Relaxed structures from a DFT study of the 180° domain wall on (10-10) in wurtzite Al0.926Ca0.037Hf0.037N

They can include metastable forms and reference structures, such as a clean host or a free molecule. Learned potentials proposed many of the starting structures, and made any amorphous part.

The alloy with the wall at one place (100 Al, 4 Ca, 4 Hf and 108 N atoms), relaxed in r2SCAN+rVV10:
216
Lattice="10.0214 0 0 0 9.4417 0 0.0785 1.5694 24.5838" pbc="T T T"
N 7.56 8.566 0.9
Ca 9.909 8.574 0.931
N 2.777 2.305 0.971
Al 4.694 2.293 0.966
N 7.769 2.273 0.985
Al 9.698 2.294 1.004
Al 4.734 5.389 0.977
N 7.78 5.408 0.955
Al 9.701 5.394 1.01
N 2.694 8.549 0.964
Al 4.737 8.568 0.969
N 2.803 5.399 1.077
Al 2.219 0.727 1.848
N 5.252 0.742 1.806
Al 7.156 0.688 1.813
Al 7.206 3.84 1.844
N 5.256 6.946 1.805
Al 7.171 7.001 1.816
N 0.26 3.844 1.868
Al 2.143 3.836 1.857
N 5.309 3.842 1.851
Al 2.211 6.964 1.944
N 0.402 0.968 2.035
N 0.389 6.734 2.012
N 2.859 0.566 3.642
Al 4.771 0.657 3.606
N 7.78 0.727 3.64
N 2.825 3.935 3.635
Al 4.727 6.983 3.627
N 7.815 6.954 3.631
Al 9.662 0.727 3.684
N 7.765 3.844 3.668
Al 4.749 3.877 3.664
Al 9.666 3.869 3.681
Al 9.703 6.931 3.691
N 2.818 6.997 3.729
N 5.43 8.542 4.266
Al 7.254 8.55 4.507
N 0.214 8.565 4.544
Hf 2.25 2.245 4.601
N 0.204 2.298 4.649
N 5.223 2.265 4.585
Al 7.188 2.267 4.573
N 0.288 5.384 4.633
N 5.299 5.424 4.582
Al 7.208 5.429 4.573
Al 2.191 5.459 4.599
Al 2.123 8.517 4.588
N 7.779 2.291 6.379
N 2.784 5.416 6.397
Al 4.716 5.397 6.415
N 7.817 5.399 6.37
Al 9.7 5.398 6.413
N 2.487 8.578 6.405
Ca 4.75 8.559 6.363
N 7.761 8.564 6.381
Al 9.717 8.562 6.395
Al 4.759 2.293 6.47
Al 9.657 2.296 6.455
N 2.821 2.265 6.55
N 0.221 0.726 7.326
Al 7.23 0.722 7.32
N 0.292 3.845 7.325
Al 2.195 3.885 7.344
N 5.293 3.857 7.304
Al 7.189 3.859 7.277
N 0.228 6.965 7.314
Al 2.134 6.983 7.293
Al 7.233 6.952 7.31
Al 2.125 0.672 7.365
N 5.398 6.756 7.436
N 5.398 0.91 7.457
Al 4.722 0.733 9.145
N 7.822 0.697 9.135
Al 9.705 0.701 9.133
N 7.799 3.849 9.073
N 2.804 3.873 9.115
Al 4.719 3.861 9.111
Al 9.706 3.857 9.113
Al 4.724 6.945 9.124
N 2.792 6.974 9.084
N 7.823 6.992 9.127
Al 9.709 6.982 9.118
N 2.784 0.694 9.155
N 0.294 2.285 10.013
Al 2.199 2.314 9.964
N 5.299 2.304 10.036
Al 7.199 2.285 9.968
N 0.301 5.414 10.011
Al 2.208 5.426 10.013
Al 7.199 5.412 9.978
Al 2.205 8.522 9.964
N 0.297 8.562 10.012
N 5.306 8.559 9.998
Al 7.213 8.562 9.993
N 5.294 5.398 10.06
N 7.814 5.391 11.75
Al 4.763 2.333 11.811
N 7.778 2.301 11.761
Al 9.67 2.307 11.792
N 2.84 2.405 11.757
N 2.807 5.414 11.821
Al 4.72 5.413 11.843
Al 9.71 5.418 11.803
N 2.861 8.439 11.752
Al 4.781 8.519 11.801
Al 9.679 8.537 11.799
N 7.775 8.566 11.824
N 0.281 3.843 12.717
Al 2.184 3.899 12.721
N 5.323 3.856 12.737
Al 7.23 3.863 12.704
Al 2.212 6.941 12.712
Al 7.223 6.93 12.681
N 0.325 6.994 12.675
N 5.311 6.979 12.738
N 0.248 10.146 12.68
Hf 2.285 10.141 12.694
N 5.222 10.151 12.713
Al 7.201 10.187 12.682
N 7.875 0.956 14.384
N 7.932 6.718 14.351
N 2.807 3.849 14.518
N 7.818 3.848 14.512
Al 9.703 3.846 14.54
Al 4.705 3.857 14.521
Al 9.755 6.922 14.482
N 2.773 6.983 14.529
Al 9.707 10.212 14.529
Al 4.698 7 14.566
Al 4.731 10.14 14.579
N 2.804 10.159 14.651
Al 7.177 2.338 15.347
N 0.324 2.296 15.422
N 5.249 2.291 15.408
N 0.314 5.391 15.396
Al 2.217 5.406 15.42
N 5.305 5.398 15.369
Al 7.232 5.384 15.374
Ca 7.449 8.523 15.434
N 0.217 8.571 15.394
N 5.131 8.584 15.429
Al 2.234 2.321 15.455
Al 2.239 8.542 15.459
N 7.246 2.392 17.247
Al 0.408 2.302 17.314
N 2.333 2.289 17.329
Al 5.316 2.317 17.301
Al 0.363 5.398 17.285
N 2.26 5.38 17.31
Al 5.359 5.427 17.253
N 7.309 5.442 17.304
Al 5.272 8.538 17.276
Al 0.386 8.553 17.308
N 2.27 8.59 17.333
N 7.153 8.457 17.631
N 4.628 6.958 17.895
N 9.781 3.844 18.179
Al 2.899 3.862 18.201
N 4.794 3.872 18.209
Al 7.88 3.902 18.192
Al 2.831 6.967 18.151
N 9.847 6.976 18.159
N 9.858 10.149 18.191
Al 2.897 10.155 18.198
N 4.827 10.164 18.231
Al 7.951 6.923 18.281
Hf 7.8 10.176 18.301
Al 0.392 3.839 19.988
N 2.28 3.817 19.984
N 7.314 3.831 20.024
Al 0.363 6.962 20.012
N 2.326 6.981 20.035
Ca 5.366 7.007 19.98
Al 0.417 10.16 20.042
N 2.294 10.181 19.992
Al 5.387 3.825 20.055
N 7.611 6.943 20.099
Al 5.326 10.174 20.126
N 7.257 10.144 20.256
Al 2.898 2.288 20.924
N 9.811 2.301 20.873
Al 2.886 5.345 20.904
N 9.871 5.368 20.939
Al 2.862 8.627 20.902
N 9.863 8.564 20.864
N 4.79 2.295 20.958
Al 7.908 2.31 21.015
Al 7.964 5.377 20.965
Al 7.959 8.518 21.001
N 4.723 5.2 21.077
N 4.685 8.779 21.101
Al 0.384 2.278 22.693
N 2.3 2.276 22.747
Al 0.36 5.345 22.749
N 2.248 5.274 22.71
Al 0.341 8.613 22.672
N 2.232 8.706 22.701
Al 5.399 2.286 22.775
N 7.28 2.31 22.785
Al 5.435 5.357 22.767
N 7.354 5.4 22.787
N 7.311 8.518 22.786
Al 5.414 8.609 22.787
N 9.71 10.161 23.327
Al 2.924 3.794 23.648
Hf 2.761 6.993 23.643
N 4.843 6.973 23.64
N 9.951 6.99 23.643
Al 7.867 10.146 23.624
Al 2.918 10.189 23.637
N 4.839 3.835 23.682
Al 7.911 3.827 23.686
N 9.835 3.81 23.663
Al 7.939 6.978 23.655
N 4.824 10.163 23.678
